Relaxed structures: P4mm BaTiO3(210) on P-3m1 CaMg2Sb2(0001)

2 cells of BaTiO3(210) on 4 of CaMg2Sb2(0001), with [001] along [1-100]; the film is strained by +4.6% and −0.2% in the plane and +0.1% along its normal. The learned potential PET-MAD placed the film on the substrate, for up to three pairs of terminations. DFT then relaxed up to 6 Å on each side of the interface, with the rest of the substrate held and the rest of the film rigid, and the same atoms of each slab alone.

The interface (22 Ba, 12 Ca, 24 Mg, 66 O, 24 Sb and 22 Ti atoms), relaxed in r2SCAN+rVV10:
170
Lattice="0 8.0572 0 -9.3036 0 0 0 0 53.76" pbc="T T F"
Mg -6.981 1.347 6.545
Mg -2.329 1.347 6.545
Mg -4.655 5.376 6.545
Mg -0.003 5.376 6.545
Sb -4.653 2.689 7.139
Sb -0.001 2.689 7.139
Sb -6.979 6.717 7.139
Sb -2.327 6.717 7.139
Ca -9.3 0.002 9.096
Ca -4.648 0.002 9.096
Ca -6.974 4.031 9.096
Ca -2.322 4.031 9.096
Sb -6.978 1.343 10.922
Sb -2.326 1.343 10.922
Sb -4.652 5.371 10.922
Sb 0 5.371 10.922
Mg -4.652 2.686 11.85
Mg 0 2.686 11.85
Mg -6.978 6.714 11.85
Mg -2.326 6.714 11.85
Mg -6.978 1.343 13.828
Mg -2.326 1.343 13.828
Mg -4.652 5.371 13.828
Mg 0 5.371 13.828
Sb -4.652 2.686 14.755
Sb 0 2.686 14.755
Sb -6.978 6.714 14.755
Sb -2.326 6.714 14.755
Ca -4.652 0 16.608
Ca 0 0 16.608
Ca -6.978 4.029 16.608
Ca -2.326 4.029 16.608
Sb -6.978 1.343 18.46
Sb -2.326 1.343 18.46
Sb -4.652 5.371 18.46
Sb 0 5.371 18.46
Mg -4.652 2.686 19.388
Mg 0 2.686 19.388
Mg -6.978 6.714 19.388
Mg -2.326 6.714 19.388
Mg -6.978 1.343 21.366
Mg -2.326 1.343 21.366
Mg -4.652 5.371 21.366
Mg 0 5.371 21.366
Sb -9.297 2.705 22.287
Sb -4.662 2.669 22.326
Sb -6.953 6.713 22.29
Sb -2.35 6.704 22.274
Ca -0.046 0.022 23.937
Ca -6.985 4.035 24.183
Ca -2.321 4.048 24.171
Ca -4.602 7.963 24.204
Sb -9.277 5.569 25.79
Sb -2.362 1.44 25.99
Sb -7.268 1.228 26.181
Sb -4.533 5.163 26.247
Mg -4.846 2.479 26.66
Mg -6.865 6.51 26.785
Mg -0.344 3.289 27.207
Mg -0.367 7.977 27.175
O -5.412 2.532 28.623
O -6.004 6.692 28.629
O -0.971 0.328 28.927
Ti -6.025 0.449 28.926
O -0.987 4.151 28.852
Ti -5.796 4.368 28.883
Ba -2.757 6.45 29.407
Ba -2.82 2.4 29.609
O -7.424 4.356 29.608
O -7.524 0.545 29.808
O -4.7 0.398 30.339
O -4.658 4.563 30.318
Ti -0.215 4.474 30.444
Ti -0.224 0.521 30.547
O -0.124 6.308 30.564
O -0.123 2.346 30.702
O -1.952 0.373 31.416
O -1.964 4.41 31.385
Ba -6.745 6.439 31.395
Ba -6.709 2.466 31.482
Ti -3.935 0.491 32.232
O -3.84 2.348 32.196
O -3.797 6.399 32.217
O -8.473 0.324 32.337
O -8.439 4.389 32.316
Ti -3.873 4.569 32.266
O -5.59 0.377 33.044
O -5.553 4.434 33.036
Ba -1.141 6.473 33.143
Ba -1.171 2.451 33.179
Ti -7.809 0.48 34.031
Ti -7.809 4.509 34.031
O -2.938 0.377 34.087
O -7.591 2.357 34.06
O -2.938 4.405 34.087
O -7.591 6.385 34.06
O -0.104 0.389 34.917
Ba -4.921 2.445 34.937
O -0.104 4.418 34.917
Ba -4.921 6.474 34.937
Ti -2.227 0.48 35.811
O -2.009 2.357 35.84
Ti -2.227 4.509 35.811
O -2.009 6.385 35.84
O -6.66 0.377 35.867
O -6.66 4.405 35.867
O -3.825 0.389 36.697
Ba -8.643 2.445 36.717
O -3.825 4.418 36.697
Ba -8.643 6.474 36.717
O -1.078 0.377 37.646
Ti -5.948 0.48 37.591
O -5.731 2.357 37.62
O -1.078 4.405 37.646
Ti -5.948 4.509 37.591
O -5.731 6.385 37.62
O -7.547 0.389 38.477
Ba -3.06 2.445 38.496
O -7.547 4.418 38.477
Ba -3.06 6.474 38.496
O -4.799 0.377 39.426
Ti -0.366 0.48 39.371
O -0.148 2.357 39.4
O -4.799 4.405 39.426
Ti -0.366 4.509 39.371
O -0.148 6.385 39.4
O -1.964 0.389 40.256
Ba -6.782 2.445 40.276
O -1.964 4.418 40.256
Ba -6.782 6.474 40.276
O -8.521 0.377 41.206
Ti -4.087 0.48 41.151
O -3.87 2.357 41.18
O -8.521 4.405 41.206
Ti -4.087 4.509 41.151
O -3.87 6.385 41.18
O -5.686 0.389 42.036
O -5.686 4.418 42.036
Ba -1.2 2.445 42.056
Ba -1.2 6.474 42.056
O -2.977 0.365 42.952
Ti -7.869 0.502 42.969
O -7.681 2.351 42.983
O -2.977 4.393 42.952
Ti -7.869 4.53 42.969
O -7.681 6.38 42.983
Ba -4.889 2.437 43.762
Ba -4.889 6.465 43.762
O -0.175 0.388 43.857
O -0.175 4.417 43.857
O -6.711 0.373 44.652
Ti -2.159 0.459 44.733
O -2.084 2.368 44.713
O -6.711 4.401 44.652
Ti -2.159 4.487 44.733
O -2.084 6.396 44.713
O -3.878 0.386 45.652
O -3.878 4.414 45.652
Ba -8.706 2.448 45.884
Ba -8.706 6.476 45.884
Ti -5.978 0.432 46.305
Ti -5.978 4.461 46.305
O -1.358 0.366 46.465
O -5.582 2.388 46.503
O -1.358 4.394 46.465
O -5.582 6.417 46.503
Ba -3.023 2.425 47.139
Ba -3.023 6.453 47.139
O -7.411 0.392 47.252
O -7.411 4.42 47.252

The strained slab of P4mm BaTiO3(210) alone (22 Ba, 66 O and 22 Ti atoms), relaxed in r2SCAN+rVV10:
110
Lattice="0 8.0572 0 -9.3036 0 0 0 0 32" pbc="T T F"
O -5.626 2.262 6.62
O -5.626 6.29 6.62
O -1.218 0.397 7.001
O -1.218 4.426 7
Ti -5.916 0.464 7.051
Ti -5.916 4.492 7.051
Ba -2.815 2.425 7.68
Ba -2.815 6.453 7.68
O -7.501 0.391 7.779
O -7.501 4.42 7.779
O -4.764 0.342 8.432
Ti -0.28 0.472 8.449
O -4.764 4.371 8.432
Ti -0.279 4.501 8.449
O -0.171 2.35 8.682
O -0.172 6.379 8.682
O -2.027 0.365 9.528
O -2.027 4.394 9.527
Ba -6.777 2.434 9.588
Ba -6.778 6.463 9.588
O -3.839 2.33 10.32
O -3.839 6.359 10.32
Ti -3.87 0.494 10.435
Ti -3.87 4.522 10.434
O -8.463 0.364 10.452
O -8.463 4.392 10.452
O -5.578 0.369 11.169
Ba -1.121 2.44 11.242
O -5.578 4.398 11.169
Ba -1.121 6.469 11.242
O -2.953 0.369 12.208
Ti -7.823 0.473 12.153
O -7.606 2.349 12.182
O -2.953 4.398 12.208
Ti -7.823 4.501 12.153
O -7.606 6.378 12.182
O -0.118 0.381 13.038
O -0.118 4.41 13.038
Ba -4.935 2.437 13.058
Ba -4.935 6.466 13.058
Ti -2.241 0.473 13.933
Ti -2.241 4.501 13.933
O -6.674 0.369 13.988
O -2.023 2.349 13.962
O -6.674 4.398 13.988
O -2.023 6.378 13.962
O -3.839 0.381 14.818
Ba -8.657 2.437 14.838
O -3.839 4.41 14.818
Ba -8.657 6.466 14.838
Ti -5.962 0.473 15.713
O -5.745 2.349 15.742
Ti -5.962 4.501 15.713
O -5.745 6.378 15.742
O -1.092 0.369 15.768
O -1.092 4.398 15.768
O -7.561 0.381 16.598
Ba -3.075 2.437 16.618
O -7.561 4.41 16.598
Ba -3.075 6.466 16.618
O -4.813 0.369 17.548
Ti -0.38 0.473 17.492
O -0.163 2.349 17.521
O -4.813 4.398 17.548
Ti -0.38 4.501 17.492
O -0.163 6.378 17.521
O -1.979 0.381 18.378
Ba -6.796 2.437 18.398
O -1.979 4.41 18.378
Ba -6.796 6.466 18.398
O -8.535 0.369 19.328
Ti -4.101 0.473 19.272
O -3.884 2.349 19.301
O -8.535 4.398 19.328
Ti -4.101 4.501 19.272
O -3.884 6.378 19.301
O -5.7 0.381 20.158
Ba -1.214 2.437 20.178
O -5.7 4.41 20.158
Ba -1.214 6.466 20.178
O -2.991 0.357 21.073
Ti -7.883 0.494 21.09
O -7.695 2.344 21.104
O -2.991 4.385 21.073
Ti -7.883 4.522 21.09
O -7.695 6.372 21.104
Ba -4.903 2.429 21.884
Ba -4.903 6.457 21.884
O -0.189 0.38 21.979
O -0.189 4.409 21.979
O -6.725 0.365 22.774
O -2.099 2.36 22.835
O -6.725 4.394 22.774
O -2.099 6.388 22.835
Ti -2.173 0.451 22.855
Ti -2.173 4.479 22.855
O -3.892 0.378 23.774
O -3.892 4.407 23.774
Ba -8.72 2.44 24.005
Ba -8.72 6.468 24.005
Ti -5.992 0.425 24.427
Ti -5.992 4.453 24.427
O -1.372 0.358 24.587
O -5.596 2.38 24.624
O -1.372 4.387 24.587
O -5.596 6.409 24.624
Ba -3.037 2.417 25.261
Ba -3.037 6.445 25.261
O -7.425 0.384 25.373
O -7.425 4.412 25.373

The interface (22 Ba, 12 Ca, 24 Mg, 66 O, 24 Sb and 22 Ti atoms), relaxed in r2SCAN+rVV10:
170
Lattice="0 8.0572 0 -9.3036 0 0 0 0 56" pbc="T T F"
Mg -6.981 1.347 7.252
Mg -2.329 1.347 7.252
Mg -4.655 5.376 7.252
Mg -0.003 5.376 7.252
Sb -4.653 2.689 7.847
Sb -0.001 2.689 7.847
Sb -6.979 6.717 7.847
Sb -2.327 6.717 7.847
Ca -9.3 0.002 9.803
Ca -4.648 0.002 9.803
Ca -6.974 4.031 9.803
Ca -2.322 4.031 9.803
Sb -6.978 1.343 11.63
Sb -2.326 1.343 11.63
Sb -4.652 5.371 11.63
Sb 0 5.371 11.63
Mg -4.652 2.686 12.557
Mg 0 2.686 12.557
Mg -6.978 6.714 12.557
Mg -2.326 6.714 12.557
Mg -6.978 1.343 14.535
Mg -2.326 1.343 14.535
Mg -4.652 5.371 14.535
Mg 0 5.371 14.535
Sb -4.652 2.686 15.463
Sb 0 2.686 15.463
Sb -6.978 6.714 15.463
Sb -2.326 6.714 15.463
Ca -4.652 0 17.315
Ca 0 0 17.315
Ca -6.978 4.029 17.315
Ca -2.326 4.029 17.315
Sb -6.978 1.343 19.168
Sb -2.326 1.343 19.168
Sb -4.652 5.371 19.168
Sb 0 5.371 19.168
Mg -4.652 2.686 20.095
Mg 0 2.686 20.095
Mg -6.978 6.714 20.095
Mg -2.326 6.714 20.095
Mg -6.978 1.343 22.073
Mg -2.326 1.343 22.073
Mg -4.652 5.371 22.073
Mg 0 5.371 22.073
Sb -4.661 2.665 22.955
Sb -6.963 6.712 22.969
Sb -2.329 6.725 23.009
Sb -0.001 2.696 23.065
Ca -2.455 4.01 24.756
Ca -9.228 7.995 24.787
Ca -4.711 0.046 24.895
Ca -6.84 4.07 24.853
Sb -4.557 5.264 26.635
Sb -7.063 1.339 26.748
Mg -0.071 2.749 26.677
Sb -9.119 5.532 26.779
Sb -2.494 1.43 26.953
Mg -2.323 6.72 27.115
Mg -6.567 6.781 27.75
Mg -4.952 2.753 27.981
O -5.95 6.756 29.568
Ba -0.424 0.55 29.928
O -5.391 2.631 29.863
Ba -0.55 4.515 30.021
O -2.254 6.595 30.736
O -2.238 2.555 30.789
O -7.145 4.579 30.815
O -7.121 0.672 30.88
Ti -6.917 2.487 30.925
Ti -7.02 6.43 30.951
Ba -4.261 0.466 31.187
Ba -4.212 4.484 31.433
O -8.861 6.613 31.44
O -8.859 2.587 31.49
Ti -1.618 6.543 32.44
O -5.952 6.588 32.449
O -1.403 0.553 32.51
Ti -1.587 2.463 32.455
O -6.029 2.609 32.528
O -1.437 4.62 32.531
O -3.242 6.608 33.345
Ba -8.034 0.51 33.417
O -3.246 2.555 33.356
Ba -8.057 4.504 33.435
O -5.119 0.59 34.246
O -5.092 4.632 34.239
Ti -5.227 2.418 34.304
O -0.451 2.561 34.296
Ti -5.228 6.464 34.29
O -0.446 6.595 34.293
Ba -2.45 0.494 35.129
O -6.89 2.55 35.109
Ba -2.445 4.525 35.13
O -6.889 6.574 35.073
Ti -9.102 2.458 36.023
Ti -9.102 6.486 36.023
O -8.885 0.582 36.052
O -4.232 2.562 36.079
O -8.885 4.61 36.052
O -4.232 6.59 36.079
Ba -6.215 0.493 36.929
O -1.397 2.549 36.909
Ba -6.215 4.522 36.929
O -1.397 6.578 36.909
O -3.303 0.582 37.832
Ti -3.52 2.458 37.803
O -3.303 4.61 37.832
Ti -3.52 6.486 37.803
O -7.953 2.562 37.858
O -7.953 6.59 37.858
Ba -0.632 0.493 38.709
O -5.118 2.549 38.688
Ba -0.632 4.522 38.709
O -5.118 6.578 38.688
O -7.024 0.582 39.612
Ti -7.241 2.458 39.583
O -2.371 2.562 39.638
O -7.024 4.61 39.612
Ti -7.241 6.486 39.583
O -2.371 6.59 39.638
Ba -4.354 0.493 40.488
O -8.84 2.549 40.468
Ba -4.354 4.522 40.488
O -8.84 6.578 40.468
O -1.442 0.582 41.392
Ti -1.659 2.458 41.363
O -6.093 2.562 41.418
O -1.442 4.61 41.392
Ti -1.659 6.486 41.363
O -6.093 6.59 41.418
O -3.258 2.549 42.248
O -3.258 6.578 42.248
Ba -8.075 0.493 42.268
Ba -8.075 4.522 42.268
Ti -5.381 2.458 43.142
Ti -5.381 6.486 43.142
O -5.163 0.582 43.172
O -0.51 2.562 43.198
O -5.163 4.61 43.172
O -0.51 6.59 43.198
O -7.04 2.545 44.021
O -7.04 6.573 44.021
Ba -2.584 0.495 44.075
Ba -2.584 4.523 44.075
Ti -9.141 2.466 44.895
O -4.354 2.577 44.887
Ti -9.141 6.494 44.895
O -4.354 6.606 44.887
O -8.917 0.585 45.012
O -8.917 4.613 45.012
Ba -6.123 0.486 45.725
Ba -6.123 4.514 45.725
O -1.439 2.551 45.764
O -1.439 6.58 45.764
O -3.418 0.595 46.65
O -3.418 4.623 46.65
Ti -3.461 2.429 46.874
O -8.065 2.592 46.927
Ti -3.461 6.457 46.874
O -8.065 6.62 46.927
Ba -0.81 0.514 47.642
O -5.35 2.533 47.588
Ba -0.81 4.543 47.642
O -5.35 6.562 47.588
O -2.382 2.553 48.248
O -2.382 6.582 48.248
Ti -6.963 2.466 48.306
Ti -6.963 6.495 48.306
O -7.24 0.673 48.751
O -7.24 4.701 48.751

The strained slab of P4mm BaTiO3(210) alone (22 Ba, 66 O and 22 Ti atoms), relaxed in r2SCAN+rVV10:
110
Lattice="0 8.0572 0 -9.3036 0 0 0 0 32" pbc="T T F"
O -5.481 2.567 6.573
O -5.481 6.596 6.573
Ba -0.465 0.533 6.751
Ba -0.464 4.562 6.751
O -7.206 0.56 7.424
O -2.221 2.559 7.395
O -7.205 4.59 7.424
O -2.221 6.588 7.395
Ti -6.898 2.51 7.573
Ti -6.898 6.54 7.573
Ba -4.252 0.499 7.984
Ba -4.253 4.528 7.984
O -8.918 2.566 8.135
O -8.919 6.595 8.137
Ti -1.599 2.514 9.106
Ti -1.598 6.542 9.106
O -1.431 0.559 9.164
O -6.066 2.571 9.206
O -1.431 4.588 9.164
O -6.065 6.601 9.206
O -3.251 2.563 10
O -3.25 6.591 10
Ba -8.037 0.504 10.086
Ba -8.037 4.533 10.086
O -5.116 0.596 10.915
O -5.116 4.624 10.915
Ti -5.243 2.429 10.982
O -0.461 2.563 10.957
Ti -5.243 6.458 10.982
O -0.461 6.591 10.957
Ba -2.455 0.498 11.793
O -6.899 2.548 11.786
Ba -2.454 4.526 11.793
O -6.899 6.577 11.785
O -8.891 0.584 12.721
Ti -9.108 2.46 12.692
O -4.238 2.564 12.747
O -8.891 4.612 12.721
Ti -9.108 6.489 12.692
O -4.238 6.592 12.747
Ba -6.221 0.495 13.597
O -1.403 2.552 13.577
Ba -6.221 4.524 13.597
O -1.403 6.58 13.577
O -3.309 0.584 14.501
Ti -3.526 2.46 14.472
O -7.959 2.564 14.527
O -3.309 4.612 14.501
Ti -3.526 6.489 14.472
O -7.959 6.592 14.527
Ba -0.638 0.495 15.377
O -5.125 2.552 15.357
Ba -0.638 4.524 15.377
O -5.125 6.58 15.357
O -7.03 0.584 16.281
Ti -7.247 2.46 16.252
O -2.377 2.564 16.307
O -7.03 4.612 16.281
Ti -7.247 6.489 16.252
O -2.377 6.592 16.307
O -8.846 2.552 17.137
O -8.846 6.58 17.137
Ba -4.36 0.495 17.157
Ba -4.36 4.524 17.157
Ti -1.665 2.46 18.031
Ti -1.665 6.489 18.031
O -1.448 0.584 18.061
O -6.099 2.564 18.087
O -1.448 4.612 18.061
O -6.099 6.592 18.087
Ba -8.081 0.495 18.937
O -3.264 2.552 18.917
Ba -8.081 4.524 18.937
O -3.264 6.58 18.917
O -5.169 0.584 19.84
Ti -5.387 2.46 19.811
O -5.169 4.612 19.84
Ti -5.387 6.489 19.811
O -0.516 2.564 19.867
O -0.516 6.592 19.867
Ba -2.59 0.497 20.743
O -7.046 2.547 20.69
Ba -2.59 4.526 20.743
O -7.046 6.575 20.69
Ti -9.147 2.468 21.564
O -4.36 2.579 21.556
Ti -9.147 6.497 21.564
O -4.36 6.608 21.556
O -8.923 0.587 21.681
O -8.923 4.616 21.681
Ba -6.129 0.488 22.394
O -1.445 2.553 22.433
Ba -6.129 4.517 22.394
O -1.445 6.582 22.433
O -3.424 0.597 23.318
O -3.424 4.625 23.318
Ti -3.467 2.431 23.543
Ti -3.467 6.46 23.543
O -8.071 2.594 23.596
O -8.071 6.622 23.596
Ba -0.816 0.517 24.311
O -5.356 2.536 24.256
Ba -0.816 4.545 24.311
O -5.356 6.564 24.256
O -2.388 2.555 24.916
O -2.388 6.584 24.916
Ti -6.969 2.469 24.974
Ti -6.969 6.497 24.974
O -7.246 0.675 25.42
O -7.246 4.703 25.42
